Relaxed surfaces of Cu2Se (P43212)

Miller indices refer to the conventional cell with roughly a = 4.2 Å, c = 10.9 Å. A slab's termination, or an adsorbate's site, needn't be the most stable one. Unless it was free, the lattice is the bulk crystal's, which may come from another functional.

A (102) slab (32 Cu and 16 Se atoms), relaxed in r2SCAN with the first 22 atoms held:
48
Lattice="4.2666 0 0 0 13.7435 0 0 0 27.1355" pbc="T T F"
Cu 3.813 6.084 11.106
Cu 2.442 8.316 11.126
Se 3.859 10.272 11.576
Cu 0.453 12.573 11.591
Se 2.541 13.708 11.576
Se 0.408 2.894 12.215
Cu 2.587 4.029 12.2
Se 1.725 6.33 12.215
Cu 0.309 8.285 12.665
Cu 1.68 10.518 12.684
Cu 3.958 0.851 13.376
Cu 1.824 13.102 13.759
Cu 3.813 3.435 14.451
Cu 2.442 5.667 14.47
Se 3.859 7.623 14.92
Cu 0.453 9.923 14.935
Se 2.541 11.059 14.92
Cu 2.587 1.38 15.545
Se 0.408 0.245 15.56
Se 1.725 3.681 15.56
Cu 0.309 5.636 16.01
Cu 1.68 7.868 16.029
Se 0.278 12.237 7.57
Se 1.868 1.847 8.067
Cu 2.494 11.228 8.187
Cu 3.911 0.72 8.257
Se 4.046 5.358 8.508
Se 1.844 8.884 8.697
Cu 1.871 4.087 8.844
Cu 3.965 7.834 9.049
Cu 1.632 13.323 9.317
Cu 1.781 6.478 9.539
Cu 0.4 10.9 9.48
Cu 3.956 3.586 10.088
Cu 1.823 2.055 10.409
Cu 3.957 11.897 16.726
Cu 1.823 10.367 17.048
Cu 3.914 7.475 17.596
Cu 2.533 3.053 17.656
Cu 3.766 0.63 17.819
Cu 1.832 6.119 18.087
Cu 4.004 9.866 18.291
Se 3.977 5.069 18.439
Se 1.913 8.594 18.628
Cu 0.361 2.725 18.949
Cu 1.777 13.232 18.879
Se 4.001 12.106 19.069
Se 2.412 1.716 19.566
